Relaxed surfaces of V12Ga4Cu3AlN4 (R3)

Miller indices refer to the conventional cell with roughly a = 9.2 Å, c = 11.2 Å. A slab's termination, or an adsorbate's site, needn't be the most stable one. Unless it was free, the lattice is the bulk crystal's, which may come from another functional.

A (11-20) slab (3 Al, 9 Cu, 12 Ga, 12 N and 36 V atoms), relaxed in r2SCAN with the first 29 atoms held:
72
Lattice="6.5088 0 0 -0.0064 9.2025 0 0 0 28.3862" pbc="T T F"
V 5.115 1.513 11.507
V 6.231 5.323 11.516
N 5.653 3.424 11.899
Cu 3.691 6.214 11.884
Ga 1.137 0.644 11.985
Ga 2.134 4.539 12.537
Cu 2.783 2.256 12.575
V 1.332 7.252 12.665
V 3.473 8.772 12.675
V 0.235 2.666 13.451
V 4.601 4.18 13.453
Ga 5.277 6.917 13.502
Cu 5.999 9.182 13.565
Al 4.374 1.584 14.209
Ga 0.443 5.233 14.209
N 2.398 7.999 14.209
V 1.865 0.71 14.601
V 2.962 6.1 14.601
V 2.412 3.423 15
N 0.799 2.255 15.349
N 4.04 4.563 15.379
V 0.778 7.644 15.362
V 4.028 8.38 15.35
V 5.674 3.422 15.723
V 6.234 0.722 16.12
V 5.111 6.114 16.111
Cu 3.694 1.613 16.487
N 5.649 8.025 16.503
Ga 1.134 5.245 16.588
Ga 1.163 5.219 7.296
Cu 3.486 1.637 7.432
Ga 2.022 9.056 7.765
Cu 2.738 6.851 7.983
V 1.366 2.847 8.169
V 3.333 4.104 8.156
Ga 5.293 2.315 8.815
Cu 5.999 4.588 8.921
V 0.248 7.171 8.928
V 4.551 8.875 8.967
Ga 0.446 0.585 9.51
Al 4.385 6.225 9.542
N 2.413 3.37 9.707
V 2.972 1.471 10.02
V 1.866 5.301 9.988
V 2.43 8.027 10.389
V 4.072 3.782 10.749
V 0.751 3.031 10.754
N 0.811 6.86 10.764
N 4.042 9.156 10.816
V 5.678 8.016 11.143
Cu 2.796 6.869 17.194
Ga 2.084 9.148 17.174
V 1.344 2.653 17.271
V 3.465 4.164 17.277
Ga 5.337 2.275 18.056
Cu 5.962 4.597 18.109
V 0.229 7.277 18.094
V 4.601 8.784 18.102
N 2.399 3.399 18.849
Al 4.315 6.164 18.939
Ga 0.551 0.652 19.141
V 3.016 1.499 19.13
V 1.82 5.318 19.147
V 2.419 8.011 19.591
V 0.715 3.137 19.881
V 4.069 3.723 19.881
N 0.87 6.832 20.057
V 5.632 8.004 20.137
N 3.946 9.182 20.096
V 5.053 1.613 20.517
V 6.26 5.239 20.528
N 5.648 3.437 21.024

A (11-20) slab (3 Al, 9 Cu, 12 Ga, 12 N and 36 V atoms), relaxed in r2SCAN with the first 24 atoms held:
72
Lattice="6.5088 0 0 -0.0064 9.2025 0 0 0 27.5952" pbc="T T F"
Ga 5.281 2.315 11.935
V 0.231 7.268 11.884
V 4.598 8.781 11.886
Cu 6.002 4.581 11.998
Ga 0.446 0.632 12.642
N 2.401 3.398 12.642
Al 4.371 6.186 12.642
V 2.966 1.499 13.033
V 1.862 5.311 13.034
V 2.409 8.024 13.433
V 0.781 3.042 13.794
V 4.031 3.779 13.783
N 0.796 6.856 13.782
N 4.037 9.165 13.812
V 5.671 8.023 14.156
V 5.115 1.513 14.543
V 6.231 5.323 14.552
N 5.653 3.424 14.935
Cu 3.691 6.214 14.92
Ga 1.137 0.644 15.021
Cu 2.783 2.256 15.611
Ga 2.134 4.539 15.573
V 1.332 7.252 15.701
V 3.473 8.772 15.712
Ga 5.276 6.837 7.285
Cu 6.015 0.02 7.45
V 0.161 2.556 7.475
V 4.704 4.298 7.482
Ga 0.646 5.134 7.697
Al 4.235 1.686 7.803
N 2.392 8.035 8.311
V 1.856 0.698 8.531
V 2.992 6.147 8.54
V 2.412 3.437 8.809
V 0.704 7.622 9.097
V 4.113 8.399 9.087
N 0.791 2.272 9.232
N 4.035 4.571 9.25
V 5.661 3.426 9.598
V 6.257 0.701 9.959
V 5.089 6.132 9.957
Cu 3.723 1.607 10.257
Ga 1.092 5.256 10.325
N 5.651 8.023 10.331
Cu 2.76 6.85 11.041
Ga 2.147 9.139 10.991
V 1.35 2.639 11.094
V 3.461 4.18 11.103
V 0.228 2.667 16.492
V 4.621 4.193 16.493
Ga 5.294 6.904 16.52
Cu 5.989 9.171 16.574
N 2.399 8.005 17.249
Al 4.359 1.57 17.271
Ga 0.492 5.247 17.354
V 1.826 0.688 17.631
V 3.005 6.127 17.595
V 2.388 3.427 17.991
N 0.786 2.248 18.35
N 4.027 4.553 18.365
V 0.858 7.633 18.501
V 3.955 8.391 18.49
V 5.683 3.42 18.778
V 6.246 0.69 19.078
V 5.102 6.12 19.059
N 5.647 8.009 19.281
Cu 3.821 1.707 19.592
Ga 0.926 5.113 19.98
V 1.474 2.547 20.117
V 3.386 4.267 20.115
Cu 2.719 6.8 20.111
Ga 2.115 0.032 20.259

A (01-12) slab (3 Al, 9 Cu, 12 Ga, 12 N and 36 V atoms), relaxed in r2SCAN with the first 29 atoms held:
72
Lattice="6.5088 0 0 0 9.2071 0 0 0 28.3887" pbc="T T F"
V 4.598 0.756 11.523
V 3.473 6.137 11.513
Ga 2.131 1.672 11.881
Cu 5.999 5.247 11.923
N 4.037 8.037 11.906
Ga 0.44 0 12.576
Ga 1.131 6.828 12.588
V 6.228 2.693 12.666
V 1.859 4.211 12.654
V 2.959 8.815 13.443
Al 4.368 4.604 13.528
V 5.108 7.305 13.457
Cu 3.687 2.326 13.557
N 0.792 3.464 14.199
Cu 2.777 6.238 14.2
Ga 5.274 0.707 14.259
V 1.329 1.544 14.595
V 0.228 5.362 14.61
V 0.775 8.054 14.986
N 2.395 0 15.342
V 5.667 3.089 15.366
V 2.406 3.812 15.367
N 5.646 6.913 15.368
V 4.025 8.066 15.723
V 3.47 1.534 16.115
V 4.595 5.36 16.124
Cu 5.996 0.644 16.525
N 4.034 3.434 16.507
Ga 2.128 6.276 16.483
Ga 2.032 6.282 7.284
Cu 6.183 0.625 7.414
Ga 0.366 4.546 7.794
Ga 1.299 2.282 7.909
V 6.331 7.358 8.142
V 1.769 8.649 8.166
Al 4.35 -0.001 8.829
V 2.94 4.325 8.929
Cu 3.693 6.899 8.918
V 5.16 2.623 8.952
Cu 2.81 1.661 9.58
Ga 5.308 5.256 9.592
N 0.772 8.07 9.704
V 0.222 0.788 9.996
V 1.32 6.129 9.994
V 0.781 3.455 10.379
V 5.619 7.678 10.75
N 5.661 2.319 10.791
N 2.397 4.596 10.763
V 2.447 8.423 10.754
V 4.047 3.469 11.135
Ga 1.16 2.227 17.209
Ga 0.407 4.601 17.196
V 6.234 7.306 17.276
V 1.844 8.804 17.257
Al 4.325 0.023 18.084
V 5.101 2.697 18.096
V 2.962 4.222 18.087
Cu 3.738 6.895 18.106
N 0.795 8.064 18.853
Cu 2.697 1.623 19.011
Ga 5.361 5.323 19.081
V 1.371 6.141 19.136
V 0.199 0.767 19.15
V 0.775 3.439 19.576
V 5.606 7.79 19.895
V 2.47 8.357 19.873
N 5.735 2.273 20.079
V 4.009 3.423 20.12
N 2.316 4.606 20.057
V 4.632 0.662 20.529
V 3.408 6.245 20.518
N 4.02 8.041 21.038

A (02-21) slab (3 Al, 9 Cu, 12 Ga, 12 N and 36 V atoms), relaxed in r2SCAN with the first 24 atoms held:
72
Lattice="9.2025 0 0 -4.5967 7.9722 0 0 0 25.2039" pbc="T T F"
V 6.098 0.462 11.038
V 3.421 1.144 11.046
V -0.42 6.435 11.047
Ga 2.316 5.91 11.479
Al -3.015 7.059 11.532
Ga 5.244 3.103 11.605
Cu 4.581 5.356 11.948
N 4.561 0.033 12.295
V 8.377 0.024 12.267
V 2.65 3.333 12.275
V -1.935 4.686 12.282
Ga -0.064 2.606 12.633
Cu 1.61 0.957 12.999
Cu 6.856 2.099 13.038
Ga 0.631 4.952 13.022
V 4.168 1.59 13.521
V -1.178 6.871 13.52
V 1.514 7.552 13.512
N 3.425 7.338 14.143
N 3.396 3.354 14.152
V 5.31 4.02 14.162
N -2.347 5.321 14.157
V 3.042 5.343 14.157
V 5.323 6.644 14.165
V 4.305 3.951 7.433
V 3.512 6.297 7.443
Ga 6.94 3.334 7.546
V -3.212 5.826 7.482
Al 1.635 4.355 7.644
Ga 0.597 0.396 7.681
Cu -0.031 2.68 8.15
V 7.371 0.727 8.597
V 2.562 2.071 8.614
V -0.84 5.217 8.619
N 4.583 5.348 8.733
Ga -0.061 7.867 8.723
Ga 5.229 2.234 9.156
Cu 1.602 6.276 9.18
Cu -2.319 7.443 9.249
V 3.416 4.177 9.807
V 6.146 4.895 9.82
V 4.162 6.927 9.806
N 7.993 0.708 10.422
V 0.711 1.353 10.361
N 2.248 2.651 10.431
V 7.635 2.684 10.368
V 0.736 3.988 10.368
N -1.157 4.669 10.43
V -0.421 1.113 14.813
V 1.501 3.11 14.797
V -1.183 3.809 14.814
Ga 2.247 0.538 15.244
Al 6.159 1.771 15.268
Ga 0.683 5.774 15.336
Cu 4.56 0.05 15.625
N -0.031 2.691 16.016
V 3.73 2.738 16.056
V -2.002 5.927 16.072
V 2.749 7.34 16.074
Ga 4.534 5.279 16.488
Cu 6.256 3.582 16.831
Cu 2.196 4.73 16.865
Ga -3.983 7.641 17.072
V 7.96 1.612 17.169
V 1.499 2.175 17.188
V -0.381 4.267 17.188
V -1.461 7.892 17.744
N 6.712 0.2 17.785
V 5.182 1.378 17.781
N 3.336 1.842 17.804
N -0.97 6.037 17.784
V 0.806 6.8 17.779

A (0001) slab (3 Al, 9 Cu, 12 Ga, 12 N and 36 V atoms), relaxed in r2SCAN with the first 24 atoms held:
72
Lattice="9.2071 0 0 4.6035 7.9736 0 0 0 25.2057" pbc="T T F"
V 10.36 4.198 11.036
V 7.663 4.876 11.036
V 9.599 6.873 11.036
Cu 8.563 2.259 11.549
Cu 12.176 6.287 11.549
Cu 6.882 7.402 11.549
Al 0 0 11.919
V 6.505 0.646 12.288
V 1.911 2.017 12.288
V 5.395 5.311 12.288
N 9.207 5.316 12.261
Ga 4.604 2.658 12.63
Ga 3.897 0.319 13.039
Ga 6.983 3.215 13.039
Ga 2.931 4.44 13.039
V 9.599 3.771 13.513
V 7.673 5.748 13.513
V 10.348 6.428 13.513
V 1.514 0.001 14.17
V 8.449 1.311 14.17
N 10.347 2.009 14.159
N 5.774 5.982 14.159
V 3.847 6.662 14.17
N 11.501 7.956 14.159
V 9.421 1.399 7.423
V 5.708 7.088 7.423
V 12.492 7.459 7.423
Cu 2.849 0.994 7.802
Cu 6.921 1.97 7.802
Cu 4.04 5.009 7.802
Al 4.604 2.658 7.935
V 5.436 0.112 8.596
V 1.983 3.21 8.596
V 6.392 4.651 8.596
Ga 9.207 5.316 8.59
N 0 0 8.729
Ga 8.52 3.052 9.252
Ga 11.512 5.852 9.252
Ga 7.59 7.043 9.252
V 7.622 0.406 9.816
V 1.144 1.17 9.816
V 5.044 6.398 9.816
N 5.743 0.671 10.432
V 3.849 1.354 10.366
N 2.313 2.665 10.432
V 6.11 2.656 10.366
V 3.852 3.963 10.366
N 5.755 4.638 10.432
V 5.761 1.544 14.799
V 3.06 2.212 14.799
V 4.989 4.217 14.799
Cu 7.59 3.573 15.296
Cu 11.524 4.787 15.296
Cu 8.506 7.587 15.296
Al 9.207 5.316 15.59
N 4.604 2.658 15.997
V 10.029 2.605 16.075
V 6.449 5.959 16.075
V 11.143 7.383 16.075
Ga 0 0 16.443
Ga 2.372 0.581 16.96
Ga 7.517 1.764 16.96
Ga 3.921 5.628 16.96
V 4.939 1.073 17.17
V 3.063 3.16 17.17
V 5.808 3.741 17.17
N 10.438 3.525 17.801
V 8.584 3.998 17.776
N 7.041 5.145 17.801
V 10.66 5.435 17.776
V 8.377 6.514 17.776
N 10.142 7.277 17.801

A (10-10) slab (4 Al, 12 Cu, 16 Ga, 16 N and 48 V atoms), relaxed in r2SCAN with the first 38 atoms held:
96
Lattice="9.2071 0 0 0 11.268 0 0 0 24.8865" pbc="T T F"
V 4.995 0.821 10.524
V 1.153 4.577 10.507
Ga 2.931 2.574 10.749
N 5.744 5.21 10.976
V 6.514 7.081 10.984
Cu 2.278 0.307 11.053
V 7.663 4.577 11.185
Cu 3.96 7.819 11.226
V 5.395 3.325 11.62
N 0 3.351 11.625
Ga 0 6.739 11.625
V 1.514 8.955 11.626
N 6.897 8.966 11.607
Al 0 11.206 11.625
Ga 3.897 10.086 11.943
V 7.673 2.1 12.057
Ga 2.379 6.33 12.182
N 5.774 1.454 12.291
V 6.505 10.837 12.271
Cu 2.969 4.063 12.596
V 1.141 2.1 12.737
V 4.996 5.856 12.738
V 8.449 8.955 12.936
V 3.847 1.443 12.971
V 0.392 4.577 13.182
V 5.756 8.333 13.165
Ga 7.535 6.33 13.407
N 1.14 8.966 13.634
V 1.911 10.837 13.642
Cu 6.882 4.063 13.711
V 3.059 8.333 13.843
Cu 8.563 0.307 13.883
V 6.118 1.443 14.284
N 2.294 1.454 14.265
Al 4.604 3.694 14.283
V 0.791 7.081 14.277
N 4.604 7.107 14.283
Ga 4.604 10.495 14.283
Cu 2.865 7.846 7.349
V 5.069 9.7 7.55
V 1.169 5.751 7.622
V 3.632 5.358 7.728
Ga 7.732 10.238 7.761
V 8.653 1.56 7.855
V 5.767 0.609 8.047
V 0.497 8.382 7.968
N 1.252 1.411 8.198
Cu 6.958 7.982 8.326
V 1.887 3.349 8.389
Ga 4.513 2.977 8.537
Cu 8.593 4.033 8.529
V 3.022 0.834 8.626
Al 4.68 7.449 8.9
N 4.518 10.85 9.002
V 0.793 10.851 8.988
V 6.028 5.133 9.053
N 2.302 5.218 9.071
Ga 8.43 6.343 9.172
V 3.063 9.606 9.404
Ga 6.884 2.593 9.459
V 1.87 7.096 9.666
N 1.181 8.989 9.66
Cu 7.586 0.295 9.917
V 0.4 2.078 10.063
V 5.771 9.632 10.05
V 3.853 5.218 10.3
V 8.449 8.962 10.303
Ga 8.502 2.592 14.657
V 3.064 5.876 14.707
Ga 7.004 10.064 14.763
V 1.872 3.331 14.879
N 1.13 5.2 14.918
Cu 7.636 7.803 15.226
V 5.712 5.858 15.344
V 0.521 9.586 15.442
V 3.863 1.445 15.641
V 8.423 5.196 15.742
V 1.147 0.828 15.8
V 4.953 8.296 15.885
Ga 2.986 10.18 16.239
V 6.45 3.303 16.268
N 5.765 1.425 16.406
Cu 2.304 7.841 16.353
V 7.678 0.826 16.459
Cu 3.883 4.077 16.501
V 5.554 10.78 16.745
N 6.767 5.108 16.84
V 1.534 5.201 16.772
N 9.093 10.873 16.751
Al 0.024 7.418 17.042
Ga 9.054 3.012 17.137
V 7.732 9.583 17.218
Ga 3.885 6.332 17.337
Ga 2.275 2.634 17.43
V 6.573 6.938 17.358
N 6.004 8.915 17.407

A (3-2-12) slab (4 Al, 12 Cu, 16 Ga, 16 N and 48 V atoms), relaxed in r2SCAN with the first 38 atoms held:
96
Lattice="9.2025 0 0 0.0045 11.2754 0 0 0 24.8496" pbc="T T F"
V 8.024 1.717 10.487
V 2.654 9.243 10.493
Ga 0.636 11.018 10.657
N 3.425 2.366 10.919
V 4.181 4.241 10.958
Ga 9.143 8.676 11.072
V 5.323 1.718 11.171
Al 1.586 4.991 11.207
Ga 6.917 3.89 11.54
V 3.042 0.489 11.597
N 6.855 0.469 11.604
N 4.565 6.138 11.612
V 8.382 6.12 11.588
Cu 6.86 8.333 11.623
Cu 1.615 7.244 11.967
V 5.315 10.519 12.042
Cu 9.182 3.524 12.167
V 4.173 8.015 12.248
N 3.401 9.888 12.255
Ga 0.643 1.286 12.595
V 2.666 3.003 12.705
V 8.027 10.528 12.721
V 6.115 6.116 12.91
V 1.501 9.883 12.941
V 7.251 1.726 13.15
V 3.423 5.476 13.144
Ga 5.233 3.501 13.314
N 8.026 6.125 13.576
V 8.783 8 13.616
Ga 4.537 1.16 13.73
V 0.722 5.477 13.829
Al 6.187 8.75 13.865
Ga 2.316 7.649 14.197
V 3.78 9.879 14.245
Cu 2.254 0.817 14.28
N 2.254 4.228 14.261
V 7.643 4.248 14.255
N 9.166 9.897 14.269
Ga 0.609 5.031 7.219
V 2.715 6.797 7.534
V 8.094 3.044 7.599
V 1.339 2.511 7.733
Ga 5.379 7.36 7.655
V 6.312 9.932 7.835
V 7.378 5.555 7.934
V 3.432 9.015 8.029
N 8.133 9.829 8.148
Ga 4.601 4.964 8.276
V 8.751 0.492 8.368
Al 6.18 1.241 8.417
Ga 2.259 0.117 8.534
V 0.69 9.254 8.621
Cu 2.318 4.566 8.935
V 3.684 2.283 9.022
N 9.177 2.37 9.046
N 2.18 7.96 8.975
V 7.632 8.02 8.974
Cu 6.17 3.496 9.255
V 0.693 6.738 9.363
Cu 4.537 11.048 9.434
V 8.774 4.265 9.611
N 7.993 6.139 9.637
Ga 5.246 8.752 9.91
V 3.44 6.763 10.048
V 7.27 10.514 10.016
V 1.512 2.358 10.287
V 6.084 6.115 10.29
Cu 6.211 11.023 14.627
V 0.69 3.037 14.707
Cu 4.594 7.271 14.745
V 8.742 0.496 14.919
N 7.96 2.355 14.876
Ga 5.281 5.054 15.191
V 3.397 3.011 15.324
V 7.378 6.76 15.387
V 1.585 9.891 15.59
V 6.057 2.365 15.687
V 7.989 9.245 15.75
V 2.628 5.469 15.864
V 4.139 0.467 16.248
Ga 0.683 7.428 16.196
N 3.47 9.826 16.334
V 5.364 9.238 16.431
Ga 9.091 5.039 16.483
Al 1.559 1.225 16.564
V 8.366 2.4 16.726
V 3.23 7.91 16.731
N 6.771 8.018 16.77
N 4.445 2.252 16.873
Cu 6.817 4.512 16.899
Ga 6.73 0.149 16.961
Cu 1.576 3.521 17.164
V 5.416 6.749 17.209
V 4.275 4.091 17.312
Cu 9.071 11.013 17.32
N 3.668 6.076 17.402

A (12-32) slab (4 Al, 12 Cu, 16 Ga, 16 N and 48 V atoms), relaxed in r2SCAN with the first 40 atoms held:
96
Lattice="9.2025 0 0 -0.0045 11.2754 0 0 0 25.2233" pbc="T T F"
V 2.645 3.268 10.624
N 3.392 5.145 10.603
Ga 6.908 9.988 10.704
V 1.492 5.79 10.837
Ga 5.24 2.598 10.854
N 2.249 1.391 11.293
V 7.639 1.391 11.272
V 3.771 7.018 11.276
N 9.157 7.047 11.267
Cu 9.173 10.457 11.258
Ga 9.134 3.625 11.351
Ga 5.228 0.256 11.663
V 1.505 8.263 11.72
Cu 6.851 4.03 11.858
N 3.416 8.894 11.934
V 2.657 10.791 11.929
Al 6.178 6.283 12.213
V 4.164 4.513 12.367
V 8.015 8.27 12.401
V 0.704 1.395 12.595
V 5.314 8.916 12.628
V 3.416 2.038 12.812
V 8.774 5.798 12.837
Cu 1.606 3.991 13
N 7.993 1.385 13.26
V 7.242 10.784 13.281
Ga 2.307 6.229 13.362
V 6.093 2.031 13.494
Ga 0.634 10.114 13.511
N 4.556 3.287 13.924
V 8.372 3.259 13.933
Cu 4.572 6.698 13.916
V 3.033 8.908 13.929
N 6.846 8.907 13.951
Ga 4.528 11.142 14.008
Ga 0.622 7.772 14.32
V 6.106 4.504 14.377
Cu 2.25 0.271 14.515
N 8.017 5.135 14.591
V 7.258 7.032 14.586
V 0.462 8.84 7.537
Cu 1.441 0.125 7.655
V 8.834 1.866 7.737
V 3.427 9.738 7.843
Ga 2.351 2.434 7.903
N 7.85 8.922 7.855
Ga 0.646 6.351 8.073
V 7.245 6.915 8.177
V 6.103 9.507 8.327
Ga 4.585 7.384 8.453
N 4.645 10.875 8.535
Cu 4.594 2.965 8.606
N 6.94 5.114 8.704
V 8.341 10.744 8.661
V 3 5.161 8.758
Ga 0.628 3.995 8.877
V 6.078 0.709 9.139
Cu 2.282 7.775 9.134
N 7.948 1.376 9.295
V 7.289 3.354 9.258
Al 1.564 10.036 9.585
V 3.419 0.734 9.719
V 8.734 8.267 9.698
V 5.298 5.194 9.804
V 0.687 1.421 9.956
V 8.038 5.799 10.235
V 4.189 9.541 10.158
Cu 6.155 7.739 10.34
Al 1.552 2.537 14.857
V 8.775 0.763 15.033
V 3.437 4.508 15.008
V 5.264 8.898 15.279
V 0.706 5.144 15.407
V 4.152 2.043 15.507
V 8.01 9.595 15.535
Cu 6.2 0.243 15.632
V 2.655 6.944 15.931
N 3.313 8.91 15.911
Ga 6.893 2.545 16.098
V 1.445 9.58 16.081
Ga 5.225 6.298 16.25
V 7.64 5.202 16.45
V 3.719 10.813 16.541
N 2.345 5.198 16.563
N 0.048 10.768 16.645
Cu 0.005 2.907 16.655
Ga 0.006 7.359 16.801
V 1.534 0.794 16.881
V 2.63 3.385 17.041
Cu 6.833 7.843 17.136
N 3.289 1.365 17.336
Ga 5.183 4.02 17.256
V 8.035 0.607 17.391
V 4.203 8.374 17.467
V 5.094 1.465 17.706
Al 6.062 10.185 17.678

A (3-1-21) slab (4 Al, 12 Cu, 16 Ga, 16 N and 48 V atoms), relaxed in r2SCAN with the first 36 atoms held:
96
Lattice="6.5088 0 0 0.0096 14.5512 0 0 0 26.592" pbc="T T F"
V 1.338 3.795 11.092
Cu 3.697 5.027 11.505
V 3.48 2.35 11.563
V 6.237 5.988 11.571
V 0.787 8.392 11.569
V 4.038 7.697 11.812
V 2.972 10.097 11.802
V 0.244 13.718 11.807
Ga 0.453 11.044 11.9
V 4.611 12.282 12.284
Cu 2.793 14.384 12.508
Ga 1.137 1.549 12.558
V 5.677 3.552 12.802
N 0.802 4.778 12.787
N 2.407 8.419 12.775
V 1.868 6.48 13.008
Ga 5.287 9.67 13.103
V 5.115 0.876 13.286
Ga 2.144 12.231 13.266
N 4.043 2.579 13.489
V 2.415 3.781 13.487
N 5.662 13.49 13.519
Al 4.377 5.775 13.657
Cu 6.009 7.501 13.76
V 1.342 9.617 14.003
Cu 3.7 10.848 14.416
V 3.483 8.172 14.474
V 6.24 11.81 14.483
V 0.791 14.213 14.48
V 2.966 1.367 14.714
V 0.238 4.988 14.718
V 4.041 13.518 14.724
Ga 0.446 2.314 14.811
V 4.605 3.552 15.195
Cu 2.786 5.654 15.419
Ga 1.141 7.371 15.469
Ga 5.258 12.617 7.322
Al 4.482 8.625 7.835
N 5.737 1.683 7.929
Cu 5.967 10.451 7.951
V 1.27 12.636 8.277
Cu 3.577 13.757 8.574
V 0.659 2.544 8.676
Ga 0.467 5.214 8.667
V 6.169 0.055 8.77
V 3.52 11.051 8.754
V 4.132 1.913 8.859
V 0.18 7.778 9.003
V 2.921 4.134 9.078
V 4.664 6.59 9.451
Ga 1.174 10.271 9.536
Cu 2.805 8.562 9.576
N 2.37 2.512 9.789
V 5.72 12.251 9.923
N 0.827 13.497 9.929
V 1.832 0.674 10.05
Ga 5.306 3.943 10.111
Ga 2.129 6.374 10.281
V 5.127 9.6 10.368
N 4.058 11.324 10.598
V 2.401 12.498 10.606
N 5.677 7.678 10.671
Al 4.357 14.51 10.719
Cu 5.985 1.728 10.874
V 5.639 9.354 15.71
N 0.796 10.552 15.692
N 2.378 14.238 15.706
V 1.838 12.289 15.921
Ga 5.251 0.972 16.024
Ga 2.185 3.463 16.135
V 5.109 6.683 16.23
N 4.027 8.336 16.417
V 2.444 9.589 16.351
N 5.698 4.776 16.464
Al 4.37 11.578 16.6
Cu 6.022 13.349 16.676
V 1.345 0.926 16.942
V 6.295 3.075 17.353
V 0.857 5.449 17.359
V 3.491 13.998 17.362
Cu 3.777 2.206 17.523
V 0.196 10.846 17.528
V 4.036 4.795 17.556
V 2.877 7.133 17.624
Ga 0.315 8.048 17.896
V 4.536 9.346 18.012
Cu 2.735 11.496 18.323
V 5.798 0.684 18.545
N 2.495 5.409 18.509
V 1.858 3.553 18.631
Ga 0.999 13.161 18.617
N 0.763 1.935 18.726
Ga 2.14 9.326 19.018
V 4.923 12.711 18.983
V 2.411 0.745 19.099
N 4.182 14.377 19.263

A (21-31) slab (4 Al, 12 Cu, 16 Ga, 16 N and 48 V atoms), relaxed in r2SCAN with the first 34 atoms held:
96
Lattice="6.5088 0 0 -0.0096 14.5512 0 0 0 25.9863" pbc="T T F"
V 0.228 10.043 10.933
Al 4.368 8.777 11.31
V 0.778 5.43 11.409
V 1.859 7.823 11.405
V 4.595 11.478 11.414
V 1.335 0.09 11.638
V 5.111 3.742 11.635
V 4.028 6.132 11.631
Ga 1.134 2.767 11.814
V 3.476 1.529 12.129
Ga 5.271 14.058 12.326
Ga 0.437 12.238 12.464
N 5.649 5.431 12.612
N 0.792 9.052 12.603
V 2.406 10.27 12.642
V 6.228 7.354 12.849
Cu 2.78 4.109 12.883
Cu 6.002 1.636 13.103
V 2.956 12.936 13.11
N 2.401 0.311 13.339
V 5.667 10.041 13.328
N 4.034 11.232 13.362
Cu 3.687 8.083 13.48
Ga 2.131 6.287 13.569
V 0.231 4.221 13.844
Al 4.371 2.955 14.221
V 1.862 2.002 14.317
V 4.598 5.657 14.325
V 0.771 14.16 14.32
V 4.031 0.311 14.542
V 1.329 8.82 14.549
V 5.105 12.472 14.547
Ga 1.128 11.496 14.725
V 3.47 10.259 15.04
Cu 6.043 13.336 7.401
N 4.165 8.557 7.473
V 3.004 10.039 7.536
Ga 2.207 3.079 7.585
V 5.324 7.194 7.614
N 2.365 11.86 7.674
Cu 3.531 5.131 7.781
V 0.268 1.226 8.09
Al 4.289 0.193 8.231
V 0.737 11.257 8.541
V 1.865 13.575 8.535
Ga 1.006 8.605 8.564
V 4.685 2.786 8.663
V 4.051 11.973 8.695
V 5.098 9.613 8.838
V 1.356 6.005 8.876
V 3.427 7.442 9.075
Ga 0.536 3.496 9.437
Ga 5.312 5.312 9.385
N 0.829 0.321 9.71
V 2.471 1.53 9.732
N 5.635 11.295 9.72
V 6.248 13.172 9.944
Cu 2.703 9.884 9.999
V 2.966 4.187 10.21
Cu 6.014 7.476 10.177
V 5.691 1.296 10.422
N 2.44 6.143 10.426
N 4.053 2.499 10.484
Cu 3.72 13.919 10.524
Ga 2.149 12.109 10.679
Ga 5.299 8.235 15.215
N 0.815 3.241 15.493
V 2.432 4.458 15.548
Ga 0.488 6.386 15.459
N 5.687 14.16 15.519
V 6.234 1.554 15.746
Cu 2.767 12.841 15.806
V 3.004 7.128 16.002
Cu 5.934 10.411 15.992
N 2.39 9.008 16.236
V 5.728 4.207 16.276
N 4.075 5.405 16.264
Cu 3.71 2.245 16.397
Ga 2.089 0.476 16.543
V 0.181 12.899 16.899
V 1.845 10.681 17.143
V 4.599 14.343 17.067
V 1.399 2.935 17.321
V 0.804 8.313 17.25
V 5.123 6.722 17.4
V 3.983 9.04 17.435
Al 4.275 11.715 17.379
V 3.422 4.483 17.841
Ga 0.968 5.472 17.897
Ga 5.261 2.491 18.191
N 5.629 8.441 18.266
Ga 0.301 0.563 18.415
V 6.285 10.255 18.444
V 2.077 13.148 18.385
Cu 2.762 6.953 18.524
N 0.926 11.76 18.485

A (2-1-13) slab (4 Al, 12 Cu, 16 Ga, 16 N and 48 V atoms), relaxed in r2SCAN with the first 35 atoms held:
96
Lattice="6.5088 0 0 -0.0032 14.5569 0 0 0 26.2199" pbc="T T F"
Ga 5.274 13.046 11.119
V 2.409 1.785 11.188
V 5.108 10.318 11.182
V 1.329 13.947 11.173
V 5.671 1.099 11.416
V 4.598 3.493 11.418
V 1.859 7.129 11.399
Ga 2.131 4.476 11.468
V 6.228 5.692 11.89
Al 4.368 7.777 12.104
Cu 2.777 9.54 12.225
N 4.037 1.787 12.39
V 0.775 11.512 12.397
N 2.395 12.718 12.37
V 3.47 14.417 12.618
Ga 0.44 3.108 12.655
Cu 3.687 5.625 12.851
V 0.228 8.838 12.891
N 0.792 6.907 13.1
N 5.646 10.55 13.119
V 4.025 11.755 13.092
Cu 5.996 13.702 13.288
Ga 1.131 0.855 13.419
V 2.959 3.011 13.602
Ga 5.274 4.311 14.029
V 5.108 1.583 14.093
V 1.329 5.212 14.083
V 2.406 7.607 14.098
V 5.667 6.921 14.327
V 4.595 9.315 14.328
V 1.855 12.951 14.309
Ga 2.128 10.297 14.378
V 6.224 11.514 14.8
Al 4.364 13.599 15.015
Cu 2.777 0.805 15.135
Ga 1.225 4.08 7.48
N 0.886 9.621 7.526
Cu 6.247 2.203 7.591
V 2.996 6.002 7.885
Ga 5.32 7.132 8.109
V 2.305 10.513 8.284
Ga 2.19 13.248 8.304
V 5.043 4.523 8.417
V 1.306 8.031 8.422
V 5.77 9.849 8.446
V 1.836 1.221 8.619
V 4.542 12.094 8.715
Al 4.367 1.951 9.108
V 6.271 14.541 9.073
Cu 2.769 3.71 9.297
N 4.021 10.428 9.396
V 0.716 5.673 9.489
N 2.416 6.83 9.515
Ga 0.443 11.946 9.604
V 3.453 8.602 9.655
V 0.251 3.02 9.95
Cu 3.694 14.345 9.89
N 0.804 1.106 10.247
V 4.055 5.929 10.211
N 5.658 4.711 10.252
Cu 5.984 7.887 10.362
Ga 1.112 9.636 10.531
V 2.944 11.738 10.665
V 0.764 2.763 15.275
N 2.394 3.962 15.266
N 4.019 7.612 15.322
V 3.475 5.67 15.523
Ga 0.414 8.958 15.567
Cu 3.743 11.399 15.727
V 0.213 0.109 15.793
N 5.637 1.814 16.019
V 4.004 3.008 16.036
N 0.807 12.742 16.021
Cu 5.98 4.952 16.227
Ga 1.125 6.69 16.287
V 2.993 8.885 16.544
V 1.411 11.03 16.941
V 5.135 7.412 16.989
V 1.803 4.253 17.106
Ga 5.389 10.225 17.149
V 2.375 13.453 17.056
V 4.598 0.5 17.189
V 5.734 12.801 17.239
Ga 2.093 1.584 17.39
V 6.253 2.718 17.631
Al 4.376 4.878 18.016
N 4.019 13.284 18.05
Cu 2.676 6.624 18.095
V 0.899 8.627 18.123
V 3.458 11.465 18.232
N 2.363 9.86 18.311
Ga 0.334 0.232 18.508
Cu 3.89 2.618 18.604
V 0.107 6.163 18.6
V 4.028 8.654 18.724
N 5.801 7.783 18.917
